Relaxed structures: P21/m TaS3(10-2) on Pm-3m ScF3(110)

2 cells of TaS3(10-2) on 6 of ScF3(110), with [010] along [1-11]; the film is strained by +4.3% and −2.7% in the plane and −0.6% along its normal. The learned potential PET-MAD placed the film on the substrate, for up to three pairs of terminations. DFT then relaxed up to 6 Å on each side of the interface, with the rest of the substrate held and the rest of the film rigid, and the same atoms of each slab alone.

The interface (126 F, 72 S, 42 Sc and 24 Ta atoms), relaxed in r2SCAN+rVV10:
264
Lattice="4.0316 5.7015 0 -16.1263 11.403 0 0 0 48" pbc="T T F"
F 0 0.717 6.665
F -8.063 6.419 6.665
F -4.032 6.419 6.665
F 0 6.419 6.665
F -12.095 12.12 6.665
F -8.063 12.12 6.665
Sc 0.005 0.013 8.353
F -6.043 5.467 8.383
F -2.011 5.467 8.383
F 2.02 5.467 8.383
Sc -8.058 5.714 8.353
Sc -4.026 5.714 8.353
Sc 0.005 5.714 8.353
F -14.106 11.169 8.383
F -10.074 11.169 8.383
F -6.043 11.169 8.383
Sc -12.089 11.416 8.353
Sc -8.058 11.416 8.353
F -4.032 4.084 9.584
F -0.001 4.084 9.584
F -12.095 9.786 9.584
F -8.064 9.786 9.584
F -4.032 9.786 9.584
F -12.095 15.487 9.584
F 0.001 1.382 9.758
F -8.062 7.084 9.758
F -4.03 7.084 9.758
F 0.001 7.084 9.758
F -12.093 12.785 9.758
F -8.062 12.785 9.758
Sc -4.029 2.854 11.144
Sc 0.003 2.854 11.144
Sc -12.092 8.555 11.144
Sc -8.06 8.555 11.144
Sc -4.029 8.555 11.144
Sc -12.092 14.257 11.144
F -2.013 2.851 11.17
F -10.076 8.552 11.17
F -6.045 8.552 11.17
F -2.013 8.552 11.17
F -14.108 14.254 11.17
F -10.076 14.254 11.17
F 0 1.425 12.561
F -4.032 4.276 12.561
F 0 4.276 12.561
F -8.063 7.127 12.561
F -4.032 7.127 12.561
F 0 7.127 12.561
F -12.095 9.978 12.561
F -8.063 9.978 12.561
F -4.032 9.978 12.561
F -12.095 12.828 12.561
F -8.063 12.828 12.561
F -12.095 15.679 12.561
Sc 0 0 13.986
Sc -8.063 5.702 13.986
F -6.047 5.702 13.986
Sc -4.032 5.702 13.986
F -2.016 5.702 13.986
Sc 0 5.702 13.986
F 2.016 5.702 13.986
F -14.11 11.403 13.986
Sc -12.095 11.403 13.986
F -10.079 11.403 13.986
Sc -8.063 11.403 13.986
F -6.047 11.403 13.986
F 0 1.425 15.411
F -4.032 4.276 15.411
F 0 4.276 15.411
F -8.063 7.127 15.411
F -4.032 7.127 15.411
F 0 7.127 15.411
F -12.095 9.978 15.411
F -8.063 9.978 15.411
F -4.032 9.978 15.411
F -12.095 12.828 15.411
F -8.063 12.828 15.411
F -12.095 15.679 15.411
Sc -4.032 2.851 16.837
F -2.016 2.851 16.837
Sc 0 2.851 16.837
F 2.016 2.851 16.837
Sc -12.095 8.552 16.837
F -10.079 8.552 16.837
Sc -8.063 8.552 16.837
F -6.047 8.552 16.837
Sc -4.032 8.552 16.837
F -2.016 8.552 16.837
Sc -12.095 14.254 16.837
F -10.079 14.254 16.837
F 0 1.425 18.262
F -4.032 4.276 18.262
F 0 4.276 18.262
F -8.063 7.127 18.262
F -4.032 7.127 18.262
F 0 7.127 18.262
F -12.095 9.978 18.262
F -8.063 9.978 18.262
F -4.032 9.978 18.262
F -12.095 12.828 18.262
F -8.063 12.828 18.262
F -12.095 15.679 18.262
Sc 0 0 19.688
Sc -8.063 5.702 19.688
F -6.047 5.702 19.688
Sc -4.032 5.702 19.688
F -2.016 5.702 19.688
Sc 0 5.702 19.688
F 2.016 5.702 19.688
F -14.11 11.403 19.688
Sc -12.095 11.403 19.688
F -10.079 11.403 19.688
Sc -8.063 11.403 19.688
F -6.047 11.403 19.688
F 0 1.425 21.113
F -4.032 4.276 21.113
F 0 4.276 21.113
F -8.063 7.127 21.113
F -4.032 7.127 21.113
F 0 7.127 21.113
F -12.095 9.978 21.113
F -8.063 9.978 21.113
F -4.032 9.978 21.113
F -12.095 12.828 21.113
F -8.063 12.828 21.113
F -12.095 15.679 21.113
F -1.997 2.823 22.515
Sc -0.009 2.85 22.547
F 2.022 2.889 22.545
F -10.086 8.495 22.544
Sc -8.048 8.528 22.537
Sc -4.025 8.497 22.545
Sc -12.093 8.558 22.544
F -6.054 8.592 22.503
F -2.008 8.598 22.535
Sc -12.089 14.253 22.491
F -10.085 14.291 22.463
Sc -4.037 2.897 22.557
F -3.974 6.823 23.61
F 0.041 7.029 23.83
F -12.089 12.698 23.756
F -7.952 7.088 23.945
F 0.067 1.359 24.006
F -12.107 9.886 24.044
F -8.246 12.891 24.022
F -3.977 4.13 24.096
F -0.033 4.055 24.133
F -4.082 9.678 24.136
F -8.168 9.776 24.105
F -11.996 15.442 24.13
F -6.084 11.36 24.929
F 2.064 5.435 25.182
F -6.091 5.402 25.306
Sc -0.018 5.75 25.296
Sc -4.056 11.317 25.284
Sc -8.051 11.38 25.307
Sc -12.085 11.525 25.297
Sc -12.099 16.999 25.33
F -2.01 5.695 25.372
Sc -4.101 5.834 25.381
F -14.097 11.221 25.397
F -10.118 11.231 25.411
F -4.457 7.529 26.054
F -12.181 12.859 26.587
F 0.376 6.743 26.779
F -8.364 6.042 27.042
F -7.928 11.64 27.108
F -12.019 16.947 27.266
S -3.806 4.821 27.797
S -1.923 7.806 27.812
S -3.553 8.941 28.563
S -5.798 6.25 28.757
S -0.192 2.298 28.902
S 1.761 5.078 28.959
S -13.562 11.765 29.006
S -11.616 14.504 29.032
Ta -5.318 3.83 29.527
S -1.238 5.153 29.522
Ta -3.361 6.603 29.518
S 0.78 7.998 29.536
Ta -12.003 16.999 29.508
S -7.427 7.399 29.686
S -5.468 10.282 29.745
Ta -14.081 14.196 29.679
S -9.387 8.777 30.976
S -7.442 11.674 31.042
S -14.078 11.989 30.982
S -12.003 14.937 31
Ta -1.567 3.239 31.165
S -3.735 4.79 31.236
Ta 0.446 6.086 31.175
S -1.732 7.643 31.195
S -4.768 7.66 31.384
S -12.585 8.902 31.433
Ta -6.913 9.22 31.445
S -2.761 10.498 31.385
S -10.583 11.75 31.431
Ta -4.95 12 31.441
S 2.947 6.456 31.544
S 0.926 3.591 31.713
S -1.061 5.027 32.876
S 0.976 7.86 32.874
Ta -10.755 9.744 32.967
Ta -8.768 12.609 32.985
Ta -5.199 5.817 33.057
S -7.281 7.286 33.065
Ta -3.177 8.66 33.055
S -5.262 10.137 33.099
S -13.235 9.375 33.357
S -11.241 12.205 33.358
S -8.368 10.198 33.58
S -6.36 13.041 33.579
S -4.954 3.508 34.062
S -2.938 6.359 34.062
S -14.515 12.408 34.358
S -12.499 15.259 34.358
S -4.588 7.516 34.789
S -2.572 10.366 34.789
S -0.033 2.162 35.085
S 1.982 5.013 35.085
S -10.735 9.727 35.568
S -8.719 12.578 35.568
S -7.887 7.713 35.799
S -5.871 10.564 35.799
S -13.853 9.797 36.116
Ta -15.93 11.267 36.114
S -11.837 12.648 36.116
Ta -13.915 14.118 36.114
Ta -8.343 10.173 36.159
Ta -6.327 13.024 36.159
S -1.951 3.518 36.256
S 0.065 6.369 36.256
S -3.973 4.944 37.438
S -1.957 7.795 37.438
S -8.563 8.192 37.706
S -6.547 11.042 37.706
Ta -12.168 10.746 37.771
S -14.367 12.298 37.801
Ta -10.152 13.597 37.771
S -12.351 15.148 37.801
S -1.317 0.931 37.889
Ta -3.503 2.479 37.927
S 0.699 3.782 37.889
Ta -1.487 5.33 37.927
S -7.185 5.083 38.105
S -5.169 7.934 38.105
S -11.692 8.272 38.111
S -9.676 11.122 38.111
Ta -5.134 5.771 39.423
Ta -3.118 8.621 39.423
S -13.675 9.669 39.43
S -11.659 12.52 39.43
Ta 0.244 1.964 39.571
S -1.824 3.427 39.593
Ta 2.26 4.815 39.571
S 0.192 6.278 39.593
S -4.867 3.442 40.134
S -2.852 6.293 40.134
S -5.54 8.189 40.114
S -3.524 11.04 40.114
S -15.662 11.075 40.637
S -13.646 13.925 40.637
S 0.841 3.679 41.332
S 2.857 6.53 41.332

The strained slab of P21/m TaS3(10-2) alone (72 S and 24 Ta atoms), relaxed in r2SCAN+rVV10:
96
Lattice="4.0316 5.7015 0 -16.1263 11.403 0 0 0 26.88" pbc="T T F"
S -3.864 4.853 6.679
S -1.848 7.704 6.679
S -5.538 6.036 7.417
S -3.522 8.886 7.418
S -0.176 2.244 7.812
S 1.84 5.095 7.812
S -13.615 11.747 7.934
S -11.599 14.598 7.934
S -1.192 5.101 8.424
Ta -3.273 6.573 8.421
S 0.823 7.952 8.424
Ta -1.258 9.423 8.421
S -7.465 7.397 8.576
S -5.449 10.247 8.576
Ta -14.054 14.196 8.61
Ta -12.039 17.047 8.61
S -9.454 8.803 9.887
S -7.438 11.653 9.887
S -14.001 12.02 9.938
S -11.985 14.871 9.938
Ta -1.544 3.212 10.079
S -3.72 4.752 10.116
Ta 0.472 6.063 10.079
S -1.705 7.602 10.116
S -4.765 7.626 10.222
S -2.749 10.477 10.222
Ta -6.958 9.176 10.258
S -10.586 11.741 10.307
Ta -4.942 12.026 10.258
S -8.571 14.592 10.307
S 0.955 3.583 10.624
S 2.97 6.434 10.624
S -1.056 5.007 11.77
S 0.96 7.857 11.77
Ta -10.787 9.746 11.847
Ta -8.772 12.596 11.847
Ta -5.212 5.804 11.912
S -7.293 7.274 11.914
Ta -3.196 8.655 11.912
S -5.277 10.125 11.914
S -11.246 12.208 12.234
S -9.23 15.059 12.234
S -8.389 10.187 12.448
S -6.373 13.038 12.448
S -2.96 6.355 12.929
S -0.944 9.205 12.929
S -14.537 12.404 13.225
S -12.521 15.255 13.225
S -4.61 7.511 13.655
S -2.594 10.362 13.655
S -0.056 2.158 13.952
S 1.96 5.009 13.952
S -10.757 9.722 14.434
S -8.741 12.573 14.434
S -7.909 7.709 14.666
S -5.893 10.56 14.666
Ta -8.365 10.168 15.026
S -11.859 12.644 14.983
Ta -6.349 13.019 15.026
Ta -13.937 14.113 14.98
S -9.844 15.495 14.983
Ta -11.921 16.964 14.98
S -1.973 3.514 15.122
S 0.043 6.364 15.122
S -3.995 4.94 16.304
S -1.979 7.791 16.304
S -8.585 8.187 16.573
Ta -12.191 10.742 16.637
S -6.569 11.038 16.573
Ta -10.175 13.593 16.637
S -14.389 12.293 16.668
S -12.374 15.144 16.668
S 0.677 3.778 16.755
Ta -1.509 5.325 16.793
S 2.693 6.628 16.755
Ta 0.507 8.176 16.793
S -5.191 7.929 16.972
S -3.175 10.78 16.972
S -9.698 11.118 16.978
S -7.683 13.969 16.978
Ta -5.156 5.766 18.29
Ta -3.14 8.617 18.29
S -11.682 12.516 18.297
S -9.666 15.367 18.297
Ta 0.222 1.96 18.438
Ta 2.238 4.811 18.438
S -1.846 3.423 18.46
S 0.17 6.273 18.46
S -2.874 6.289 19.001
S -5.562 8.185 18.981
S -0.858 9.139 19.001
S -3.546 11.036 18.981
S -13.668 13.921 19.504
S -11.652 16.772 19.504
S 0.819 3.674 20.198
S 2.835 6.525 20.198

The interface (126 F, 72 S, 42 Sc and 24 Ta atoms), relaxed in r2SCAN+rVV10:
264
Lattice="4.0316 5.7015 0 -16.1263 11.403 0 0 0 51.2" pbc="T T F"
F 0 0.717 6.889
F -8.063 6.419 6.889
F -4.032 6.419 6.889
F 0 6.419 6.889
F -12.095 12.12 6.889
F -8.063 12.12 6.889
Sc 0.005 0.013 8.577
F -6.043 5.467 8.606
F -2.011 5.467 8.606
F 2.02 5.467 8.606
Sc -8.058 5.714 8.577
Sc -4.026 5.714 8.577
Sc 0.005 5.714 8.577
F -14.106 11.169 8.606
F -10.074 11.169 8.606
F -6.043 11.169 8.606
Sc -12.089 11.416 8.577
Sc -8.058 11.416 8.577
F -4.032 4.084 9.808
F -0.001 4.084 9.808
F -12.095 9.786 9.808
F -8.064 9.786 9.808
F -4.032 9.786 9.808
F -12.095 15.487 9.808
F 0.001 1.382 9.982
F -8.062 7.084 9.982
F -4.03 7.084 9.982
F 0.001 7.084 9.982
F -12.093 12.785 9.982
F -8.062 12.785 9.982
Sc -4.029 2.854 11.368
F -2.013 2.851 11.393
Sc 0.003 2.854 11.368
Sc -12.092 8.555 11.368
F -10.076 8.552 11.393
Sc -8.06 8.555 11.368
F -6.045 8.552 11.393
Sc -4.029 8.555 11.368
F -2.013 8.552 11.393
F -14.108 14.254 11.393
Sc -12.092 14.257 11.368
F -10.076 14.254 11.393
F 0 1.425 12.784
F -4.032 4.276 12.784
F 0 4.276 12.784
F -8.063 7.127 12.784
F -4.032 7.127 12.784
F 0 7.127 12.784
F -12.095 9.978 12.784
F -8.063 9.978 12.784
F -4.032 9.978 12.784
F -12.095 12.828 12.784
F -8.063 12.828 12.784
F -12.095 15.679 12.784
Sc 0 0 14.21
Sc -8.063 5.702 14.21
F -6.047 5.702 14.21
Sc -4.032 5.702 14.21
F -2.016 5.702 14.21
Sc 0 5.702 14.21
F 2.016 5.702 14.21
F -14.11 11.403 14.21
Sc -12.095 11.403 14.21
F -10.079 11.403 14.21
Sc -8.063 11.403 14.21
F -6.047 11.403 14.21
F 0 1.425 15.635
F -4.032 4.276 15.635
F 0 4.276 15.635
F -8.063 7.127 15.635
F -4.032 7.127 15.635
F 0 7.127 15.635
F -12.095 9.978 15.635
F -8.063 9.978 15.635
F -4.032 9.978 15.635
F -12.095 12.828 15.635
F -8.063 12.828 15.635
F -12.095 15.679 15.635
Sc -4.032 2.851 17.06
F -2.016 2.851 17.06
Sc 0 2.851 17.06
F 2.016 2.851 17.06
Sc -12.095 8.552 17.06
F -10.079 8.552 17.06
Sc -8.063 8.552 17.06
F -6.047 8.552 17.06
Sc -4.032 8.552 17.06
F -2.016 8.552 17.06
Sc -12.095 14.254 17.06
F -10.079 14.254 17.06
F 0 1.425 18.486
F -4.032 4.276 18.486
F 0 4.276 18.486
F -8.063 7.127 18.486
F -4.032 7.127 18.486
F 0 7.127 18.486
F -12.095 9.978 18.486
F -8.063 9.978 18.486
F -4.032 9.978 18.486
F -12.095 12.828 18.486
F -8.063 12.828 18.486
F -12.095 15.679 18.486
Sc 0 0 19.911
Sc -8.063 5.702 19.911
F -6.047 5.702 19.911
Sc -4.032 5.702 19.911
F -2.016 5.702 19.911
Sc 0 5.702 19.911
F 2.016 5.702 19.911
F -14.11 11.403 19.911
Sc -12.095 11.403 19.911
F -10.079 11.403 19.911
Sc -8.063 11.403 19.911
F -6.047 11.403 19.911
F 0 1.425 21.336
F -4.032 4.276 21.336
F 0 4.276 21.336
F -8.063 7.127 21.336
F -4.032 7.127 21.336
F 0 7.127 21.336
F -12.095 9.978 21.336
F -8.063 9.978 21.336
F -4.032 9.978 21.336
F -12.095 12.828 21.336
F -8.063 12.828 21.336
F -12.095 15.679 21.336
F -10.094 8.505 22.719
F -2.011 8.455 22.71
Sc -12.083 14.246 22.731
F -14.107 14.254 22.729
F -10.087 14.353 22.717
Sc 0 2.839 22.753
Sc -4.052 2.879 22.754
F -2.017 2.869 22.759
Sc -8.069 8.53 22.771
F -6.045 8.568 22.758
Sc -4.037 8.593 22.766
Sc -8.059 14.234 22.768
F -3.877 10.193 23.948
F -11.991 12.69 24.006
F 0.062 1.44 24.221
F -4.191 4.312 24.181
F -8.155 9.945 24.172
F -8.243 12.783 24.156
F 0.012 4.133 24.278
F -8.078 7.232 24.263
F 0.065 7.331 24.32
F -12.035 9.789 24.321
F -4.055 7.413 24.381
F -12.148 15.408 24.374
F -2.042 5.75 25.221
F -6.083 11.335 25.305
F 2.014 5.687 25.386
F -14.086 11.212 25.426
Sc -0.036 5.723 25.483
Sc -4.073 5.775 25.543
Sc -12.074 11.449 25.505
Sc -12.094 17.037 25.534
Sc -4.062 11.332 25.586
Sc -8.072 11.363 25.567
F -6.084 5.97 25.66
F -10.088 11.177 25.687
F -3.963 9.809 26.627
F -12.145 12.635 26.928
F -7.948 12.643 27.082
F -3.864 5.396 27.322
F -0.098 5.718 27.301
F 0.05 0.069 27.361
S -9.315 7.434 27.673
S -7.514 9.916 27.683
S -11.689 8.888 29.007
S -9.708 11.65 29.021
Ta -7.099 12.014 29.01
S -6.159 7.07 29.215
Ta -9.261 9.229 29.292
S -4.949 10.497 29.298
S -10.85 14.627 29.43
S -12.921 11.825 29.464
Ta -7.472 5.993 30.884
S -9.573 7.298 30.873
Ta -5.582 8.661 30.881
S -7.52 10.192 30.853
Ta -13.071 9.806 30.992
Ta -11.065 12.635 30.985
S -3.087 9.173 31.338
S -11.521 15.109 31.339
S -13.541 12.252 31.402
S -10.698 10.252 31.647
S -8.689 13.111 31.626
S -5.351 6.495 32.317
S -0.733 1.07 32.385
S 1.303 3.902 32.42
S -6.986 7.655 32.68
S -4.36 10.072 32.701
S -2.417 2.261 33.144
S -0.402 5.114 33.153
S -13.091 9.809 33.59
S -11.078 12.654 33.589
S -10.242 7.777 33.799
S -8.215 10.647 33.799
Ta -0.141 2.788 34.129
Ta 1.878 5.64 34.128
S -12.155 15.572 34.142
Ta -10.697 10.246 34.196
S -14.177 12.718 34.152
Ta -8.688 13.106 34.189
S -4.32 3.599 34.258
S -2.297 6.453 34.254
S -6.29 5.002 35.595
S -4.275 7.853 35.595
S -10.888 8.24 35.724
S -8.873 11.091 35.724
S -0.57 0.954 35.831
S 1.446 3.805 35.831
Ta -14.499 10.822 35.801
Ta -12.483 13.673 35.801
S -1.614 3.838 35.921
S 0.402 6.689 35.921
Ta -3.808 5.375 35.952
S -7.421 7.949 36.029
Ta -1.793 8.226 35.952
S -5.405 10.8 36.029
S -12.021 11.191 36.159
S -10.005 14.041 36.159
S -13.995 12.596 37.472
S -11.979 15.447 37.472
Ta -2.066 2.014 37.61
S -4.147 3.479 37.608
Ta -0.05 4.865 37.61
Ta -7.624 5.951 37.562
S -2.131 6.33 37.608
Ta -5.609 8.802 37.562
S -8.093 8.419 37.927
S -6.077 11.27 37.927
S -5.238 6.4 38.159
S -3.222 9.25 38.159
S 0.185 2.563 38.665
S 2.201 5.414 38.665
S -11.685 8.819 39.048
S -9.669 11.67 39.048
S -1.465 3.724 39.372
S 0.551 6.574 39.372
S -13.169 9.872 40.009
S -11.153 12.723 40.009
S -7.657 5.971 40.124
S -5.641 8.821 40.124
S -4.817 3.964 40.45
S -2.802 6.815 40.45
Ta -5.292 6.437 40.768
S -8.821 8.933 40.763
Ta -3.276 9.288 40.768
S -6.805 11.784 40.763
Ta -10.815 10.345 40.903
Ta -8.799 13.196 40.903
S -5.507 4.454 42.334
S -3.491 7.305 42.334
Ta -9.207 7.077 42.491
Ta -7.191 9.928 42.491
S -11.497 8.686 42.564
S -9.481 11.536 42.564
S -6.683 7.427 42.707
S -4.667 10.278 42.707
S -8.691 8.837 44.102
S -6.675 11.688 44.102

The strained slab of P21/m TaS3(10-2) alone (72 S and 24 Ta atoms), relaxed in r2SCAN+rVV10:
96
Lattice="4.0316 5.7015 0 -16.1263 11.403 0 0 0 30.24" pbc="T T F"
S -9.743 7.564 7.008
S -7.829 10.272 7.008
S -11.902 8.944 8.221
S -9.85 11.846 8.221
S -6.429 7.252 8.403
S -5.116 10.599 8.505
Ta -9.437 9.377 8.566
S -13.025 11.914 8.627
Ta -7.314 12.152 8.551
S -11.048 14.793 8.625
Ta -7.605 6.054 10.095
Ta -5.692 8.76 10.095
S -9.655 7.416 10.227
Ta -13.237 9.902 10.163
S -7.659 10.238 10.227
Ta -11.197 12.786 10.163
S -3.191 9.238 10.518
S -13.674 12.374 10.551
S -11.678 15.239 10.563
S -10.843 10.372 10.777
S -8.795 13.2 10.784
S -5.39 6.517 11.4
S -0.837 1.163 11.564
S 1.179 4.013 11.564
S -6.998 7.654 11.923
S -4.437 10.12 11.916
S -2.523 2.353 12.326
S -0.507 5.205 12.326
S -13.186 9.886 12.765
S -11.168 12.741 12.765
S -10.322 7.865 12.976
S -8.308 10.713 12.975
Ta -0.242 2.879 13.304
Ta 1.774 5.73 13.305
S -14.277 12.81 13.323
S -12.262 15.662 13.325
S -4.422 3.686 13.438
S -2.401 6.544 13.438
Ta -10.789 10.33 13.366
Ta -8.772 13.18 13.369
S -6.394 5.092 14.774
S -4.378 7.943 14.774
S -10.992 8.33 14.904
S -8.976 11.181 14.904
S -0.673 1.044 15.011
S 1.343 3.895 15.011
Ta -14.602 10.912 14.98
Ta -12.586 13.763 14.98
S -1.717 3.928 15.101
Ta -3.912 5.465 15.132
S 0.299 6.779 15.101
Ta -1.896 8.316 15.132
S -7.524 8.039 15.209
S -5.508 10.89 15.209
S -12.124 11.28 15.339
S -10.108 14.131 15.339
Ta -7.727 6.041 16.741
Ta -5.712 8.891 16.741
S -14.098 12.686 16.652
S -12.082 15.537 16.652
Ta -2.169 2.104 16.789
S -4.25 3.569 16.788
Ta -0.153 4.954 16.789
S -2.234 6.42 16.788
S -8.196 8.509 17.106
S -6.181 11.359 17.106
S -5.341 6.489 17.338
S -3.325 9.34 17.338
S 0.082 2.653 17.845
S 2.098 5.504 17.845
S -11.788 8.909 18.228
S -9.773 11.76 18.228
S -1.568 3.813 18.552
S 0.448 6.664 18.552
S -13.272 9.962 19.188
S -11.256 12.813 19.188
S -7.76 6.06 19.303
S -5.744 8.911 19.303
S -4.92 4.054 19.629
S -2.905 6.905 19.629
Ta -5.395 6.527 19.947
S -8.924 9.023 19.943
Ta -3.379 9.378 19.947
S -6.908 11.874 19.943
Ta -10.918 10.435 20.082
Ta -8.902 13.286 20.082
S -5.61 4.544 21.514
S -3.594 7.395 21.514
Ta -9.31 7.167 21.67
S -11.6 8.775 21.744
Ta -7.295 10.018 21.67
S -9.584 11.626 21.744
S -6.786 7.517 21.886
S -4.771 10.368 21.886
S -8.794 8.927 23.281
S -6.778 11.778 23.281
